Relaxed structures from a DFT study of an O vacancy near the interface of amorphous ZrO2 on amorphous SiO2

They can include metastable forms and reference structures, such as a clean host or a free molecule. Learned potentials proposed many of the starting structures, and made any amorphous part.

A periodic cell (O149Si35Zr40, charge +1, net moment 1 μB), relaxed in r2SCAN:
224
Lattice="11 0 0 0 11 0 0 0 24.5741" pbc="T T T"
O 3.802 5.825 0.025
Zr 7.964 7.44 0.026
O 6.984 3.716 0.12
Si 7.973 2.419 0.19
Zr 3.281 10.784 0.227
O 0.799 8.664 0.519
O 1.107 3.327 0.562
O 7.033 1.288 0.943
Zr 4.297 7.564 0.898
O 9.284 2.862 1.071
Zr 10.558 4.73 1.132
O 6.185 8.15 1.154
Zr 10.768 10.326 1.232
O 1.529 0.312 1.294
O 9.001 8.761 1.331
Zr 7.273 10.157 1.45
O 8.657 5.953 1.47
O 3.956 0.903 1.872
O 3.418 9.307 1.872
O 9.073 0.191 1.992
Zr 2.219 2.183 2.064
O 0.594 5.973 2.31
O 4.17 3.382 2.489
O 3.408 6.748 2.539
Zr 5.664 1.992 2.712
O 5.83 10.829 2.931
O 0.227 1.695 3.025
O 7.38 3.056 3.002
O 0.151 9.157 2.969
Zr 9.264 1.967 3.122
Zr 7.814 5.053 3.148
O 9.785 4.222 3.224
Zr 1.616 7.708 3.255
O 7.521 9.153 3.27
O 1.712 3.678 3.439
Zr 9.304 8.278 3.388
Zr 3.707 10.507 3.514
O 5.887 5.488 3.639
Zr 3.868 5.043 3.679
O 2.575 1.098 3.961
O 8.186 0.636 4.383
Zr 0.332 5.075 4.377
O 8.289 6.664 4.359
O 10.884 7.178 4.48
O 2.689 8.859 4.536
O 5.383 1.73 4.671
O 2.151 6.064 4.689
Zr 6.696 10.12 4.859
Zr 1.123 2.07 5.015
O 9.96 2.412 5.24
O 9.186 9.117 5.326
O 4.687 10.227 5.253
O 3.848 3.887 5.395
O 7.545 4.424 5.505
O 6.137 8.19 5.458
O 0.261 0.221 5.632
O 4.447 6.314 5.651
Zr 6.506 6.22 5.751
O 1.223 3.927 5.889
Zr 9.195 0.417 6.117
O 10.123 5.366 6.098
Zr 4.128 8.41 6.169
Zr 9.784 7.389 6.315
Zr 4.458 2.188 6.39
Zr 8.997 3.692 6.623
O 2.403 1.592 6.698
Zr 2.75 5.183 6.656
O 7.291 10.695 6.744
O 8.006 6.833 7.183
O 0.468 8.143 7.194
Zr 0.897 10.197 7.187
O 8.406 1.866 7.287
O 2.787 9.652 7.486
O 4.861 0.562 7.649
O 3.237 7.013 7.612
O 5.918 2.86 7.701
O 9.889 10.382 7.818
O 5.115 8.764 7.918
O 3.418 3.682 8.025
O 1.226 5.584 8.075
O 0.058 3.044 8.17
O 5.846 5.717 8.154
Zr 6.783 0.977 8.311
Zr 1.881 2.265 8.615
O 8.82 4.318 8.566
O 1 0.427 8.803
Zr 1.664 7.493 8.852
Zr 7.804 6.065 9.12
Zr 4.022 10.358 9.079
Zr 10.832 4.666 9.319
O 9.804 6.579 9.328
Zr 4.84 7.278 9.251
Zr 5.103 3.964 9.395
O 3.355 1.313 9.721
O 6.102 10.395 9.654
O 8.429 1.062 9.792
O 3.269 8.485 9.824
O 0.464 8.969 9.79
Zr 10.213 10.82 9.825
O 3.812 5.724 10.037
O 6.732 7.565 10.045
O 5.964 2.182 10.225
O 6.888 4.596 10.312
O 1.394 3.547 10.446
O 1.084 6.294 10.547
Zr 7.951 2.837 10.771
O 9.108 9.305 10.76
O 9.821 3.717 11.017
Zr 7.153 9.396 11.021
Zr 10.473 7.65 11.064
O 10.858 0.933 11.327
O 3.976 3.648 11.257
O 4.033 10.57 11.411
Zr 2.546 5.104 11.622
Zr 4.157 1.696 11.663
O 8.897 6.63 11.901
Zr 0.263 2.7 12.03
O 4.839 8.112 12.008
O 7.158 10.792 12.339
Si 3.967 9.457 12.545
O 7.878 2.285 12.629
O 2.347 1.751 12.709
O 0.408 7.636 12.768
O 1.013 4.443 13.04
O 7.202 8.113 13.058
O 5.423 1.549 13.167
O 2.538 9.191 13.196
Si 6.97 1.087 13.288
O 3.326 5.838 13.294
Si 8.35 6.945 13.375
Si 5.649 8.126 13.495
O 5.041 9.596 13.818
O 7.69 5.691 14.13
Si 1.76 1.514 14.236
O 0.432 2.459 14.175
Si 0.025 7.392 14.319
O 1.207 0.024 14.44
O 9.409 7.65 14.361
O 5.343 6.952 14.489
O 9.641 4.062 14.577
Si 0.287 4.308 14.647
Si 4.188 5.802 14.641
Si 1.889 9.584 14.651
O 7.482 0.694 14.751
O 4.875 4.35 14.846
O 0.382 5.953 14.875
O 0.795 8.534 15.157
O 2.875 1.905 15.303
Si 8.372 4.761 15.287
O 3.071 9.688 15.718
O 7.213 3.763 15.848
O 3.504 6.216 16.057
Si 5.625 3.776 16.179
O 0.81 3.959 16.18
Si 7.979 0.726 16.287
O 9.61 0.618 16.364
O 8.892 5.653 16.527
O 5.096 2.29 16.554
Si 3.528 1.939 16.795
O 7.533 10.38 17.097
Si 3.507 9.995 17.232
O 0.757 1.577 17.358
O 5.17 4.72 17.426
O 5.083 9.812 17.352
Si 1.17 3.151 17.52
Si 4.268 6.076 17.493
O 3.28 0.557 17.57
O 2.791 3.119 17.638
Si 10.385 0.84 17.762
O 5.383 7.205 17.811
Si 8.99 5.78 18.126
O 2.692 8.989 18.179
Si 6.389 10.148 18.201
O 3.156 6.341 18.643
O 10.322 6.577 18.569
O 9.549 1.853 18.72
O 7.752 6.576 18.704
O 10.566 10.513 18.673
O 8.915 4.337 18.826
O 0.444 3.659 18.893
Si 6.425 7.347 19.044
O 6.253 0.4 19.223
O 6.757 8.913 19.171
Si 2.732 7.798 19.268
Si 9.942 3.258 19.413
O 1.293 7.628 19.907
Si 10.751 7.234 19.979
Si 10.006 10.193 20.172
O 9.94 8.592 20.328
O 3.752 8.304 20.431
O 8.538 10.78 20.438
O 5.861 6.79 20.458
Si 7.111 0.504 20.593
O 7.302 2.072 20.905
O 9.718 3.112 21.022
O 10.491 6.174 21.196
O 10.99 10.897 21.264
Si 4.723 7.45 21.404
Si 8.323 2.902 21.834
O 6.32 10.818 21.825
O 3.811 6.286 22.049
O 7.659 4.326 22.217
O 5.438 8.423 22.501
O 0.964 7.562 22.741
Si 0.413 0.304 22.758
O 0.938 1.851 22.804
Si 10.605 6.621 22.756
O 5.088 4.188 22.945
O 2.47 4.112 22.97
Si 6.107 9.807 23.044
O 1.714 10.277 23.144
O 8.48 2.088 23.25
Si 3.761 5.102 23.157
O 9.316 7.472 23.192
Si 6.577 4.619 23.391
Si 1.864 2.817 23.732
Si 1.588 8.664 23.704
O 6.641 6.154 23.83
O 10.708 5.426 23.861
O 7.445 9.481 23.927
O 10.372 10.958 23.918
O 3.174 8.579 24.036
O 5.163 10.494 24.182
O 3.006 1.869 24.386

A periodic cell (O149Si35Zr40, charge +2), relaxed in HSE06:
224
Lattice="11 0 0 0 11 0 0 0 24.5741" pbc="T T T"
O 3.907 5.829 0.021
Zr 7.985 7.436 0.036
O 7.024 3.705 0.097
Si 7.998 2.405 0.19
Zr 3.301 10.775 0.259
O 0.825 8.675 0.513
O 1.133 3.322 0.579
O 7.058 1.28 0.946
Zr 4.316 7.557 0.93
O 9.302 2.858 1.073
Zr 10.575 4.715 1.138
O 6.199 8.12 1.149
Zr 10.797 10.314 1.23
O 1.553 0.296 1.32
O 9.012 8.769 1.326
O 8.676 5.953 1.486
Zr 7.304 10.16 1.457
O 3.974 0.901 1.897
O 3.455 9.31 1.89
O 9.104 0.188 1.974
Zr 2.234 2.169 2.081
O 0.612 5.944 2.314
O 4.185 3.377 2.526
O 3.412 6.731 2.555
Zr 5.673 1.985 2.732
O 0.16 9.119 2.943
O 5.857 10.831 2.935
O 0.235 1.705 3.022
O 7.39 3.046 3
Zr 9.276 1.953 3.102
Zr 7.835 5.036 3.145
O 9.791 4.211 3.214
Zr 1.622 7.688 3.26
O 7.542 9.148 3.253
Zr 9.312 8.259 3.356
O 1.726 3.657 3.461
Zr 3.72 10.511 3.513
Zr 3.873 5.03 3.711
O 5.902 5.469 3.67
O 2.571 1.085 3.964
O 8.294 6.659 4.326
O 8.197 0.622 4.355
Zr 0.345 5.061 4.353
O 10.9 7.168 4.452
O 2.671 8.86 4.532
O 5.341 1.72 4.67
O 2.148 6.046 4.698
Zr 6.713 10.088 4.842
Zr 1.123 2.063 5.001
O 9.967 2.399 5.224
O 4.705 10.179 5.218
O 9.21 9.092 5.283
O 3.828 3.894 5.431
O 6.142 8.168 5.44
O 7.571 4.43 5.496
O 0.263 0.224 5.592
O 4.437 6.314 5.643
Zr 6.496 6.212 5.694
O 1.195 3.92 5.899
O 10.128 5.365 6.033
Zr 9.197 0.438 6.083
Zr 4.105 8.388 6.126
Zr 9.794 7.379 6.249
Zr 4.425 2.168 6.381
Zr 9.023 3.696 6.583
O 2.393 1.597 6.692
Zr 2.691 5.162 6.673
O 7.316 10.682 6.71
Zr 0.903 10.152 7.104
O 8.369 1.883 7.223
O 8.049 6.799 7.155
O 0.402 8.121 7.27
O 2.784 9.618 7.46
O 4.871 0.521 7.615
O 3.174 6.995 7.597
O 5.876 2.815 7.684
O 9.918 10.4 7.738
O 5.097 8.741 7.861
O 3.367 3.671 8.039
O 1.143 5.609 8.133
O 5.805 5.646 8.074
Zr 6.778 0.94 8.271
O 0.078 3.017 8.264
O 8.878 4.327 8.515
Zr 1.86 2.213 8.621
O 1.035 0.341 8.728
Zr 7.734 5.983 9.02
Zr 1.644 7.471 8.952
Zr 4.04 10.311 9.033
Zr 4.804 7.211 9.107
Zr 5.094 3.907 9.339
Zr 10.832 4.643 9.428
O 8.438 1.104 9.701
O 3.378 1.266 9.672
O 6.101 10.346 9.66
Zr 10.199 10.839 9.723
O 9.584 6.424 9.782
O 3.33 8.443 9.838
O 6.661 7.476 9.945
O 0.422 8.897 9.901
O 3.769 5.733 10.027
O 5.97 2.141 10.182
O 6.886 4.533 10.232
O 1.377 3.565 10.506
O 9.03 9.348 10.486
O 1.046 6.294 10.61
Zr 7.982 2.81 10.705
Zr 7.125 9.238 10.994
O 9.796 3.687 11.064
Zr 10.284 7.746 11.133
O 10.895 0.949 11.164
O 4.009 3.624 11.151
O 3.975 10.547 11.392
Zr 2.556 5.059 11.548
Zr 4.2 1.68 11.554
Zr 0.24 2.611 12.108
O 5.378 8.388 12.235
O 8.42 7.685 12.31
O 7.229 10.613 12.392
O 7.961 2.152 12.545
Si 4.099 9.471 12.535
O 2.397 1.881 12.561
O 0.169 7.545 12.846
O 5.486 1.5 13.054
O 2.785 8.75 13.136
Si 7.001 1.002 13.154
O 0.957 4.321 13.222
O 3.292 5.765 13.235
Si 8.265 7.475 13.91
Si 5.68 8.476 13.938
O 0.336 1.872 13.981
O 4.879 9.89 13.953
Si 1.884 1.458 14.069
O 7.803 5.97 14.296
O 2.011 10.891 14.262
Si 0.045 7.516 14.441
O 7.188 8.6 14.408
O 9.658 4.151 14.536
O 5.127 7.125 14.517
Si 4.135 5.847 14.588
Si 2.257 9.361 14.575
O 7.473 0.735 14.73
Si 0.259 4.532 14.701
O 4.978 4.477 14.775
O 9.521 7.895 14.808
O 0.446 6.098 15.037
O 2.839 2.177 15.136
O 0.915 8.681 15.083
Si 8.413 4.85 15.311
O 7.243 3.84 15.835
O 3.267 9.184 15.799
Si 8.192 0.189 15.975
O 3.408 6.13 16.02
O 0.744 3.845 16.09
Si 5.639 3.866 16.125
O 9.696 0.454 16.288
O 5.092 2.367 16.442
Si 3.516 1.992 16.594
O 9.057 5.562 16.596
O 3.23 0.513 17.141
O 7.521 10.448 17.149
Si 3.531 9.939 17.184
O 0.734 1.512 17.326
O 5.141 4.769 17.389
Si 4.197 6.102 17.444
O 5.107 9.894 17.405
Si 1.143 3.089 17.452
O 2.758 3.057 17.574
Si 10.377 0.807 17.761
O 5.295 7.258 17.774
Si 8.985 5.776 18.179
O 2.702 9.136 18.294
Si 6.375 10.167 18.286
O 9.443 1.886 18.523
O 7.659 6.55 18.536
O 3.09 6.414 18.588
O 10.264 6.62 18.653
O 10.504 10.525 18.711
O 0.389 3.604 18.804
O 8.877 4.371 18.947
Si 6.375 7.336 18.981
O 6.792 8.89 19.143
O 6.29 0.418 19.273
Si 2.716 7.854 19.282
Si 9.898 3.218 19.359
O 1.273 7.688 19.908
Si 10.747 7.264 20.046
Si 10.01 10.209 20.243
O 5.856 6.789 20.407
O 9.929 8.617 20.399
O 3.755 8.289 20.45
O 8.555 10.824 20.495
Si 7.117 0.516 20.667
O 7.271 2.081 20.96
O 9.733 2.964 20.957
O 10.518 6.191 21.245
O 0.035 10.915 21.278
Si 4.74 7.43 21.398
Si 8.365 2.87 21.841
O 6.315 10.793 21.849
O 3.847 6.26 22.042
O 7.756 4.314 22.212
O 5.464 8.398 22.487
Si 0.474 0.312 22.775
O 1 1.855 22.814
Si 10.646 6.631 22.804
O 1.011 7.558 22.757
O 5.162 4.191 22.912
O 2.543 4.1 23.013
Si 6.106 9.777 23.066
Si 3.834 5.09 23.164
O 9.373 7.49 23.247
O 1.767 10.277 23.151
O 8.525 2.065 23.256
Si 6.65 4.611 23.365
Si 1.629 8.666 23.713
Si 1.91 2.816 23.762
O 6.733 6.143 23.787
O 10.744 5.426 23.89
O 7.446 9.465 23.943
O 10.431 10.96 23.924
O 3.205 8.572 24.07
O 5.162 10.474 24.188
O 3.027 1.857 24.436

A periodic cell (O149Si35Zr40, charge +2), relaxed in HSE06:
224
Lattice="11 0 0 0 11 0 0 0 24.5741" pbc="T T T"
O 3.87 5.848 0.02
O 7.008 3.696 0.119
Zr 7.97 7.443 0.054
Si 7.994 2.403 0.204
Zr 3.296 10.787 0.257
O 0.802 8.676 0.517
O 1.115 3.331 0.59
Zr 4.305 7.571 0.927
O 7.058 1.272 0.96
O 9.296 2.856 1.089
Zr 10.565 4.731 1.142
O 6.19 8.142 1.166
Zr 10.792 10.311 1.249
O 1.54 0.299 1.326
O 9 8.759 1.36
O 8.669 5.939 1.486
Zr 7.308 10.158 1.489
O 3.967 0.906 1.904
O 3.468 9.326 1.879
O 9.101 0.182 2.009
Zr 2.22 2.165 2.09
O 0.609 5.939 2.331
O 4.185 3.384 2.531
O 3.406 6.738 2.551
Zr 5.667 1.989 2.739
O 7.386 3.046 3.011
O 0.166 9.114 2.97
O 5.853 10.837 2.95
O 0.227 1.683 3.054
Zr 9.276 1.955 3.129
Zr 7.835 5.032 3.15
O 9.79 4.211 3.232
Zr 1.62 7.673 3.292
O 7.543 9.164 3.299
Zr 9.316 8.277 3.41
O 1.709 3.642 3.466
Zr 3.717 10.505 3.525
O 5.907 5.494 3.649
Zr 3.895 5.044 3.696
O 2.565 1.075 3.972
O 8.289 6.662 4.347
O 8.208 0.628 4.398
Zr 0.35 5.043 4.377
O 10.89 7.145 4.481
O 2.715 8.837 4.528
O 5.368 1.727 4.686
O 2.161 6.041 4.701
Zr 6.701 10.127 4.868
Zr 1.128 2.057 5.024
O 4.697 10.207 5.247
O 9.966 2.409 5.253
O 9.227 9.085 5.339
O 3.874 3.906 5.418
O 7.551 4.432 5.495
O 6.148 8.203 5.479
O 4.463 6.33 5.647
O 0.267 0.229 5.683
Zr 6.518 6.239 5.697
O 1.242 3.917 5.897
Zr 9.2 0.433 6.132
O 10.134 5.339 6.082
Zr 4.135 8.407 6.165
Zr 9.795 7.355 6.301
Zr 4.464 2.201 6.402
Zr 8.987 3.696 6.603
O 2.43 1.614 6.7
Zr 2.752 5.176 6.658
O 7.306 10.705 6.74
O 8.018 6.793 7.165
O 0.449 8.12 7.211
Zr 0.867 10.165 7.213
O 8.398 1.877 7.281
O 2.771 9.648 7.481
O 3.237 7.004 7.609
O 4.875 0.559 7.651
O 5.917 2.851 7.715
O 9.878 10.394 7.832
O 5.103 8.764 7.925
O 3.426 3.682 8.037
O 1.232 5.584 8.094
O 0.086 3.042 8.196
O 5.835 5.706 8.183
Zr 6.787 0.972 8.303
O 8.84 4.313 8.55
Zr 1.887 2.253 8.594
O 0.987 0.425 8.798
Zr 1.67 7.485 8.854
Zr 4.029 10.332 9.049
Zr 7.796 6.04 9.087
Zr 4.837 7.262 9.236
Zr 10.839 4.66 9.322
Zr 5.113 3.96 9.387
O 9.778 6.542 9.376
O 3.346 1.278 9.71
O 6.12 10.389 9.664
O 8.429 1.068 9.781
O 3.273 8.474 9.806
O 0.454 8.956 9.776
Zr 10.216 10.818 9.823
O 6.732 7.552 10.036
O 3.821 5.725 10.053
O 5.967 2.176 10.225
O 6.911 4.572 10.289
O 1.405 3.551 10.452
O 1.088 6.307 10.56
Zr 7.973 2.836 10.735
O 9.096 9.293 10.726
O 9.835 3.684 11.005
Zr 7.157 9.368 10.994
Zr 10.463 7.646 11.056
O 3.974 3.624 11.218
O 10.837 0.929 11.328
O 4.04 10.551 11.403
Zr 4.154 1.679 11.603
Zr 2.557 5.087 11.591
Zr 0.29 2.685 12.009
O 8.933 6.633 11.971
O 4.803 8.084 12.005
O 7.22 10.72 12.394
Si 3.96 9.445 12.537
O 7.877 2.262 12.596
O 2.366 1.753 12.694
O 0.353 7.736 12.773
O 0.988 4.447 13.016
O 5.416 1.498 13.126
O 7.175 8.076 13.051
Si 6.953 1.076 13.192
O 2.536 9.192 13.202
O 3.335 5.747 13.289
Si 8.349 6.955 13.418
Si 5.62 8.083 13.471
O 5.038 9.559 13.809
O 0.448 2.455 14.149
Si 1.784 1.53 14.219
O 7.719 5.703 14.204
Si 10.984 7.447 14.313
O 1.232 0.042 14.448
O 9.368 7.732 14.404
O 5.326 6.917 14.473
O 9.639 4.019 14.594
Si 0.277 4.333 14.6
Si 4.194 5.752 14.632
Si 1.888 9.59 14.647
O 7.445 0.775 14.755
O 0.306 5.982 14.814
O 4.92 4.325 14.867
O 0.776 8.563 15.168
O 2.894 1.927 15.295
Si 8.397 4.736 15.326
O 3.06 9.677 15.726
O 7.244 3.727 15.91
Si 8.158 0.297 16.027
O 3.501 6.173 16.041
O 0.847 4.009 16.123
Si 5.645 3.777 16.216
O 9.66 0.574 16.321
O 5.099 2.298 16.605
O 8.961 5.598 16.562
Si 3.517 1.961 16.796
O 7.497 10.455 17.138
Si 3.478 10.018 17.23
O 0.725 1.635 17.296
O 5.073 9.888 17.323
O 5.188 4.744 17.441
Si 1.157 3.209 17.473
Si 4.255 6.081 17.481
O 3.237 0.576 17.56
O 2.77 3.139 17.632
Si 10.397 0.902 17.774
O 5.342 7.241 17.797
Si 8.992 5.819 18.149
O 2.712 9.011 18.205
Si 6.313 10.19 18.251
O 9.456 1.946 18.564
O 3.138 6.349 18.622
O 10.317 6.608 18.605
O 7.744 6.677 18.59
O 10.572 10.605 18.695
O 0.383 3.685 18.83
O 8.859 4.419 18.925
Si 6.401 7.369 19.014
O 6.251 0.45 19.237
O 6.716 8.945 19.158
Si 2.741 7.799 19.275
Si 9.892 3.292 19.382
O 1.304 7.645 19.914
Si 10.762 7.264 20.01
Si 10.024 10.238 20.201
O 9.964 8.641 20.315
O 5.888 6.797 20.431
O 3.776 8.283 20.427
O 8.55 10.829 20.392
Si 7.116 0.517 20.618
O 7.284 2.075 20.946
O 9.714 3.038 20.977
O 10.486 6.221 21.228
O 10.994 10.931 21.295
Si 4.75 7.433 21.402
O 6.352 10.769 21.81
Si 8.343 2.886 21.85
O 3.848 6.262 22.036
O 7.709 4.317 22.226
O 5.459 8.403 22.497
Si 0.446 0.321 22.792
O 0.975 1.863 22.828
Si 10.615 6.65 22.794
O 0.979 7.579 22.752
O 5.133 4.19 22.946
O 2.517 4.11 23.015
Si 6.105 9.792 23.053
Si 3.808 5.1 23.169
O 9.335 7.503 23.239
O 1.74 10.286 23.157
O 8.511 2.078 23.262
Si 6.621 4.61 23.397
Si 1.607 8.677 23.716
Si 1.889 2.826 23.772
O 6.707 6.141 23.83
O 10.721 5.448 23.888
O 10.409 10.969 23.948
O 7.424 9.482 23.965
O 3.183 8.581 24.07
O 5.125 10.516 24.121
O 3.008 1.871 24.447

A periodic cell (O149Si35Zr40, charge +1, net moment 1 μB), relaxed in HSE06:
224
Lattice="11 0 0 0 11 0 0 0 24.5741" pbc="T T T"
O 3.862 5.85 0.021
O 7.01 3.692 0.131
Zr 7.968 7.44 0.055
Si 7.994 2.396 0.204
Zr 3.289 10.782 0.259
O 0.787 8.676 0.51
O 1.111 3.324 0.594
Zr 4.301 7.572 0.925
O 7.056 1.268 0.963
O 9.296 2.847 1.092
Zr 10.561 4.73 1.141
O 6.186 8.136 1.177
Zr 10.785 10.309 1.248
O 1.537 0.293 1.332
O 8.994 8.756 1.364
O 8.67 5.935 1.494
Zr 7.299 10.152 1.488
O 3.963 0.904 1.909
O 3.459 9.321 1.887
O 9.095 0.177 2.014
Zr 2.214 2.158 2.095
O 0.611 5.932 2.328
O 4.186 3.384 2.535
O 3.409 6.737 2.551
Zr 5.666 1.986 2.742
O 7.385 3.043 3.018
O 0.167 9.11 2.969
O 5.85 10.834 2.953
O 0.225 1.673 3.059
Zr 9.275 1.95 3.134
O 9.791 4.205 3.236
Zr 7.837 5.03 3.163
Zr 1.623 7.673 3.296
O 7.543 9.165 3.305
Zr 9.317 8.278 3.416
O 1.704 3.633 3.469
Zr 3.716 10.502 3.531
Zr 3.903 5.046 3.703
O 5.91 5.495 3.654
O 2.561 1.068 3.977
O 8.21 0.625 4.406
Zr 0.355 5.04 4.375
O 8.293 6.663 4.354
O 10.894 7.143 4.48
O 2.713 8.834 4.533
O 5.365 1.724 4.688
O 2.167 6.039 4.699
Zr 6.701 10.127 4.875
Zr 1.128 2.053 5.036
O 9.969 2.402 5.258
O 9.233 9.082 5.343
O 4.696 10.204 5.251
O 3.875 3.904 5.418
O 7.555 4.435 5.496
O 6.152 8.202 5.483
O 0.27 0.224 5.695
Zr 6.525 6.241 5.718
O 4.47 6.326 5.658
O 1.244 3.917 5.896
Zr 9.201 0.429 6.144
O 10.136 5.337 6.075
Zr 4.137 8.405 6.18
Zr 9.798 7.348 6.307
Zr 4.465 2.201 6.411
Zr 8.991 3.694 6.61
O 2.432 1.619 6.705
Zr 2.755 5.173 6.666
O 7.306 10.706 6.745
O 8.022 6.799 7.174
O 0.455 8.11 7.21
Zr 0.868 10.156 7.224
O 8.403 1.875 7.294
O 2.777 9.653 7.483
O 3.236 7.002 7.613
O 4.878 0.56 7.655
O 5.921 2.854 7.711
O 9.875 10.384 7.836
O 5.105 8.758 7.93
O 3.431 3.679 8.039
O 1.234 5.574 8.092
O 0.087 3.039 8.186
O 5.846 5.713 8.194
Zr 6.785 0.976 8.319
O 8.85 4.333 8.531
Zr 1.889 2.249 8.61
O 0.983 0.424 8.797
Zr 1.673 7.473 8.863
Zr 7.803 6.046 9.111
Zr 4.031 10.338 9.064
Zr 10.836 4.65 9.322
Zr 4.849 7.269 9.26
Zr 5.121 3.962 9.396
O 9.792 6.545 9.365
O 3.347 1.272 9.714
O 6.109 10.391 9.671
O 8.425 1.045 9.8
O 3.273 8.475 9.808
O 0.457 8.95 9.769
Zr 10.212 10.812 9.832
O 6.744 7.564 10.04
O 3.83 5.724 10.056
O 5.971 2.173 10.213
O 6.922 4.566 10.297
O 1.401 3.54 10.445
O 1.092 6.295 10.556
Zr 7.952 2.805 10.787
O 9.105 9.293 10.751
O 9.825 3.664 10.992
Zr 7.16 9.396 11.029
Zr 10.463 7.642 11.058
O 3.98 3.619 11.215
O 10.854 0.919 11.322
O 4.032 10.55 11.411
Zr 4.155 1.673 11.636
Zr 2.555 5.075 11.599
O 8.928 6.612 11.941
Zr 0.281 2.679 12.015
O 4.824 8.089 11.997
O 7.201 10.743 12.403
Si 3.967 9.437 12.543
O 7.859 2.255 12.628
O 2.362 1.762 12.698
O 0.371 7.707 12.761
O 0.994 4.434 13.004
O 7.189 8.065 13.038
O 5.416 1.501 13.128
O 2.548 9.167 13.205
Si 6.96 1.065 13.307
O 3.335 5.756 13.279
Si 8.353 6.927 13.399
Si 5.637 8.082 13.473
O 5.047 9.555 13.809
O 0.434 2.449 14.138
Si 1.772 1.524 14.225
O 7.699 5.687 14.179
Si 0.008 7.42 14.306
O 1.24 0.027 14.415
O 9.393 7.661 14.383
O 5.325 6.914 14.466
O 9.636 4.05 14.558
Si 0.275 4.322 14.604
Si 4.184 5.757 14.634
Si 1.894 9.582 14.65
O 7.418 0.813 14.833
O 0.369 5.967 14.813
O 4.891 4.326 14.87
O 0.784 8.549 15.155
O 2.871 1.926 15.303
Si 8.384 4.732 15.315
O 3.063 9.678 15.727
Si 8.287 10.779 15.749
O 7.216 3.766 15.91
O 3.482 6.193 16.032
O 0.819 3.982 16.124
O 9.673 0.459 16.248
Si 5.626 3.78 16.222
O 8.97 5.589 16.547
O 5.059 2.318 16.621
Si 3.49 1.962 16.812
Si 3.51 10.023 17.227
O 7.575 10.459 17.162
O 0.661 1.607 17.291
O 5.099 9.914 17.292
O 5.158 4.759 17.439
Si 1.101 3.163 17.474
Si 4.228 6.094 17.478
O 3.223 0.571 17.564
O 2.715 3.119 17.649
Si 10.287 0.862 17.68
O 5.299 7.264 17.792
Si 8.958 5.815 18.136
O 2.741 9.013 18.202
Si 6.378 10.22 18.188
O 9.384 1.935 18.503
O 7.697 6.673 18.543
O 3.111 6.351 18.623
O 10.273 6.616 18.608
O 10.512 10.62 18.696
O 0.323 3.669 18.817
O 8.814 4.423 18.924
Si 6.38 7.402 18.991
O 6.234 0.445 19.231
O 6.693 8.966 19.151
Si 9.826 3.254 19.335
Si 2.723 7.807 19.271
O 1.272 7.669 19.886
Si 10.731 7.283 20
Si 9.991 10.255 20.191
O 9.934 8.653 20.328
O 5.876 6.816 20.415
O 3.735 8.273 20.453
O 8.527 10.847 20.458
Si 7.072 0.508 20.612
O 9.659 2.997 20.94
O 7.209 2.066 20.982
O 10.478 6.233 21.224
O 10.984 10.924 21.295
Si 4.739 7.428 21.395
Si 8.31 2.865 21.838
O 6.305 10.755 21.812
O 3.856 6.241 22.033
O 7.701 4.308 22.233
O 5.44 8.383 22.515
Si 0.433 0.319 22.782
O 0.967 1.862 22.83
Si 10.616 6.648 22.789
O 0.983 7.572 22.752
O 2.514 4.104 23.023
O 5.129 4.176 22.97
Si 6.091 9.778 23.053
Si 3.807 5.093 23.173
O 1.733 10.288 23.159
O 8.505 2.073 23.263
O 9.339 7.498 23.252
Si 6.62 4.601 23.405
Si 1.597 8.679 23.713
Si 1.882 2.82 23.774
O 6.707 6.132 23.841
O 10.723 5.445 23.886
O 7.416 9.47 23.964
O 10.407 10.974 23.953
O 3.171 8.585 24.077
O 5.126 10.495 24.147
O 3.002 1.863 24.449
